Relaxed surfaces of TiSi2 (Fddd)

Miller indices refer to the conventional cell with roughly a = 4.8 Å, b = 8.3 Å, c = 8.6 Å. A slab's termination, or an adsorbate's site, needn't be the most stable one. Unless it was free, the lattice is the bulk crystal's, which may come from another functional.

A (013) slab (32 Si and 16 Ti atoms), relaxed in r2SCAN:
48
Lattice="4.7774 0 0 0 13.0579 0 0 0 24.9726" pbc="T T F"
Si 1.952 3.059 7.366
Si 2.825 9.588 7.366
Ti 4.358 2.007 7.871
Ti 0.419 8.536 7.871
Si 2.028 0.855 8.354
Si 2.749 7.384 8.354
Si 0.74 6.003 8.729
Si 4.038 12.532 8.729
Ti 3.107 4.781 9.075
Ti 1.67 11.309 9.075
Si 0.721 3.61 9.424
Si 4.056 10.139 9.424
Si 3.056 2.22 10.052
Si 1.722 8.749 10.052
Ti 0.613 0.894 10.494
Ti 4.164 7.423 10.494
Si 1.81 6.113 10.919
Si 2.967 12.641 10.919
Si 4.207 4.794 11.375
Si 0.571 11.323 11.375
Ti 1.815 3.55 11.799
Ti 2.962 10.079 11.799
Si 4.202 2.281 12.253
Si 0.576 8.81 12.253
Si 1.813 0.926 12.719
Si 2.964 7.455 12.719
Ti 0.573 6.186 13.173
Ti 4.204 12.715 13.173
Si 2.96 4.942 13.598
Si 1.818 11.471 13.598
Si 0.578 3.624 14.054
Si 4.199 10.153 14.054
Ti 3.002 2.313 14.478
Ti 1.776 8.842 14.478
Si 0.667 0.987 14.921
Si 4.11 7.516 14.921
Si 1.667 6.126 15.549
Si 3.11 12.655 15.549
Ti 4.059 4.956 15.898
Ti 0.719 11.485 15.898
Si 1.649 3.734 16.244
Si 3.128 10.263 16.244
Si 4.417 2.352 16.618
Si 0.361 8.881 16.618
Ti 1.969 1.2 17.102
Ti 2.808 7.729 17.102
Si 4.341 0.148 17.607
Si 0.436 6.677 17.607

A (151) slab (28 Si and 14 Ti atoms), relaxed in r2SCAN:
42
Lattice="4.8855 0 0 0.9542 11.2015 0 0 0 25.0321" pbc="T T F"
Si 4.533 9.959 7.429
Ti 1.263 0.289 7.565
Si 2.352 2.97 7.785
Si 3.65 0.978 8.05
Si 3.54 5.271 8.429
Ti 4.864 3.061 8.563
Ti 4.721 7.712 8.878
Si 1.076 5.446 8.954
Si 1.052 10.022 9.417
Si 2.281 7.935 9.594
Si 1.291 1.429 9.984
Ti 3.456 10.38 9.979
Ti 2.395 3.82 10.413
Si 3.714 1.636 10.507
Si 3.563 6.194 10.863
Si 4.842 4.077 11.081
Ti 1.11 6.509 11.535
Si 4.708 8.709 11.467
Ti 1 11.145 11.905
Si 2.267 8.929 12.001
Si 1.227 2.389 12.456
Si 2.49 0.207 12.576
Si 2.405 4.868 13.031
Ti 3.671 2.652 13.127
Ti 3.562 7.288 13.497
Si 4.85 5.088 13.565
Si 4.716 9.72 13.951
Si 1.109 7.603 14.169
Si 4.889 0.96 14.525
Ti 2.277 9.977 14.62
Si 2.426 1.167 15.049
Ti 1.216 3.417 15.053
Si 2.39 5.862 15.439
Si 3.62 3.775 15.615
Si 3.595 8.351 16.079
Ti 4.836 6.085 16.155
Ti 4.694 10.736 16.469
Si 1.131 8.526 16.603
Si 4.953 1.617 16.982
Si 2.32 10.827 17.247
Ti 2.455 2.306 17.467
Si 5.025 3.838 17.604

A (153) slab (32 Si and 16 Ti atoms), relaxed in r2SCAN:
48
Lattice="7.6101 0 0 -2.1121 8.0657 0 0 0 25.4479" pbc="T T F"
Si 5.645 0.645 7.401
Ti 3.514 2.139 7.847
Si 0.539 7.811 7.867
Ti 0.5 1.241 8.154
Si 1.232 3.62 8.288
Si 5.925 2.752 8.571
Si -1.005 5.142 8.754
Si 3.542 4.363 9.088
Ti 4.425 6.785 9.144
Si 4.385 0.257 9.459
Ti 1.384 5.894 9.47
Si -0.838 7.419 9.862
Si 2.061 1.766 10.072
Si 6.626 0.902 10.419
Ti -0.178 3.291 10.532
Ti 4.386 2.45 10.839
Si 5.241 4.847 10.924
Si 2.181 3.981 11.253
Si 2.943 6.378 11.441
Si -0.09 5.506 11.763
Ti 0.714 7.905 11.856
Ti 5.278 7.037 12.199
Si 0.588 1.376 12.317
Si 5.152 0.518 12.65
Si 5.944 2.905 12.798
Si 2.898 2.047 13.131
Ti 3.706 4.452 13.249
Ti 0.659 3.584 13.592
Si 1.464 5.983 13.685
Si 6.041 5.111 14.007
Si -0.807 7.508 14.195
Si 3.743 6.643 14.524
Ti 6.71 0.974 14.608
Ti 3.664 0.133 14.916
Si 4.47 2.521 15.029
Si 1.425 1.657 15.376
Si 2.211 4.07 15.586
Si 6.711 3.167 15.989
Ti -0.01 5.595 15.978
Ti 4.559 4.704 16.304
Si 5.442 7.126 16.359
Si 2.379 6.347 16.694
Si 5.171 0.672 16.877
Si 0.142 7.869 17.16
Ti 2.986 2.183 17.294
Ti -0.028 1.285 17.601
Si 0.834 3.679 17.581
Si 5.451 2.778 18.047

A (013) slab (32 Si and 16 Ti atoms), relaxed in r2SCAN:
48
Lattice="4.7774 0 0 0 13.0579 0 0 0 26.3154" pbc="T T F"
Si 4.132 9.38 7.323
Ti 1.81 8.346 7.847
Si 4.268 7.155 8.351
Si 2.962 12.126 8.635
Si 1.679 5.863 8.841
Ti 0.598 10.99 9.02
Ti 4.17 4.637 9.255
Si 3.021 9.83 9.476
Si 1.881 3.451 9.696
Si 4.155 2.009 10.047
Si 0.623 8.486 10.079
Ti 1.779 0.748 10.337
Ti 3.004 7.233 10.562
Si 4.188 12.606 10.658
Si 0.6 5.988 11.058
Si 1.8 11.18 11.256
Si 2.972 4.679 11.524
Ti 4.176 9.902 11.782
Ti 0.563 3.426 11.869
Si 2.964 2.138 12.193
Si 1.79 8.636 12.297
Si 0.584 0.776 12.595
Si 4.157 7.31 12.831
Ti 2.991 12.574 13.005
Ti 1.786 6.047 13.31
Si 0.62 11.311 13.484
Si 4.193 4.788 13.721
Si 2.987 9.986 14.019
Si 1.814 3.425 14.122
Ti 4.214 2.138 14.447
Ti 0.602 8.72 14.533
Si 1.805 0.885 14.792
Si 2.977 7.441 15.059
Si 4.178 12.634 15.257
Si 0.589 6.015 15.657
Ti 1.774 11.389 15.753
Ti 2.998 4.816 15.978
Si 4.155 10.136 16.237
Si 0.622 3.555 16.268
Si 2.897 2.112 16.619
Si 1.757 8.791 16.839
Ti 0.607 0.927 17.061
Ti 4.179 7.631 17.295
Si 3.098 12.759 17.475
Si 1.816 6.496 17.681
Si 0.509 11.466 17.964
Ti 2.967 10.275 18.468
Si 0.645 9.242 18.993

A (012) slab (24 Si and 12 Ti atoms), relaxed in r2SCAN:
36
Lattice="4.7774 0 0 -2.3887 9.2667 0 0 0 26.3371" pbc="T T F"
Si 1.812 5.989 7.413
Ti -0.529 5.072 8.058
Si 0.599 8.961 8.335
Si 1.974 3.953 8.741
Ti -1.782 7.881 8.859
Si -0.681 2.707 9.298
Si 0.648 6.791 9.462
Ti 1.748 1.512 9.836
Si 3.023 5.554 10.229
Si 4.166 0.402 10.306
Ti 0.613 4.355 10.856
Si -0.595 8.331 11.078
Si 2.99 3.108 11.457
Ti 1.787 7.136 11.747
Si 0.585 1.871 12.088
Si -0.597 5.941 12.399
Ti 2.973 0.677 12.644
Si 1.793 4.685 13.075
Si -1.793 8.768 13.262
Ti -0.584 3.509 13.693
Si 0.597 7.512 13.938
Si 1.804 2.316 14.249
Ti 2.99 6.317 14.59
Si 4.177 1.079 14.88
Si 0.595 5.123 15.259
Ti -0.613 9.098 15.481
Si 3 3.785 16.031
Si 1.754 7.899 16.108
Ti 0.641 2.674 16.501
Si -0.648 6.662 16.875
Si 3.07 1.479 17.04
Ti 1.782 5.572 17.478
Si 0.415 0.233 17.596
Si -0.599 4.492 18.002
Ti 0.529 8.381 18.28
Si -1.812 7.464 18.924

A (023) slab (36 Si and 18 Ti atoms), relaxed in r2SCAN:
54
Lattice="4.7774 0 0 -2.3887 14.9999 0 0 0 26.1561" pbc="T T F"
Si 1.852 12.203 7.453
Si 3.072 0.389 8.036
Ti -0.508 11.371 8.183
Si 3.958 3.352 8.563
Ti -1.762 14.299 8.682
Si 1.998 10.309 8.973
Si 2.989 5.712 9.111
Ti 1.735 2.24 9.313
Si 0.644 13.271 9.36
Si -0.69 9.09 9.661
Ti 0.598 4.977 9.925
Si 4.177 1.122 10.059
Si -1.764 12.092 10.267
Ti 1.765 7.945 10.361
Si 2.988 3.914 10.748
Si -0.595 14.939 10.849
Si -0.622 6.903 10.992
Ti 0.602 10.942 11.001
Si 0.591 2.791 11.525
Ti 1.787 13.824 11.619
Si 2.973 9.764 11.748
Si 1.776 5.687 12.043
Ti 2.978 1.692 12.26
Si -0.594 12.714 12.373
Si 0.588 8.613 12.507
Ti -0.601 4.592 12.895
Si 0.595 0.575 13.004
Si 1.794 11.533 13.152
Ti 2.989 7.517 13.262
Si 1.801 3.496 13.649
Si 0.594 14.394 13.783
Ti -0.589 10.416 13.896
Si 0.613 6.421 14.113
Si 4.193 2.344 14.409
Ti -1.787 13.284 14.537
Si 1.798 9.317 14.631
Ti 1.787 1.166 15.156
Si 3.01 5.205 15.164
Si 0.595 12.169 15.308
Si -0.599 8.194 15.409
Ti 0.623 4.163 15.795
Si 4.152 0.017 15.889
Si 2.989 10.986 16.097
Ti 1.79 7.131 16.231
Si 3.079 3.018 16.495
Ti 0.653 9.869 16.843
Si -0.644 13.837 16.796
Si -0.6 6.396 17.045
Si 0.39 1.8 17.183
Ti 1.762 12.809 17.474
Si 3.208 8.756 17.593
Ti 2.897 0.738 17.973
Si -0.683 11.719 18.12
Si -1.852 14.905 18.703
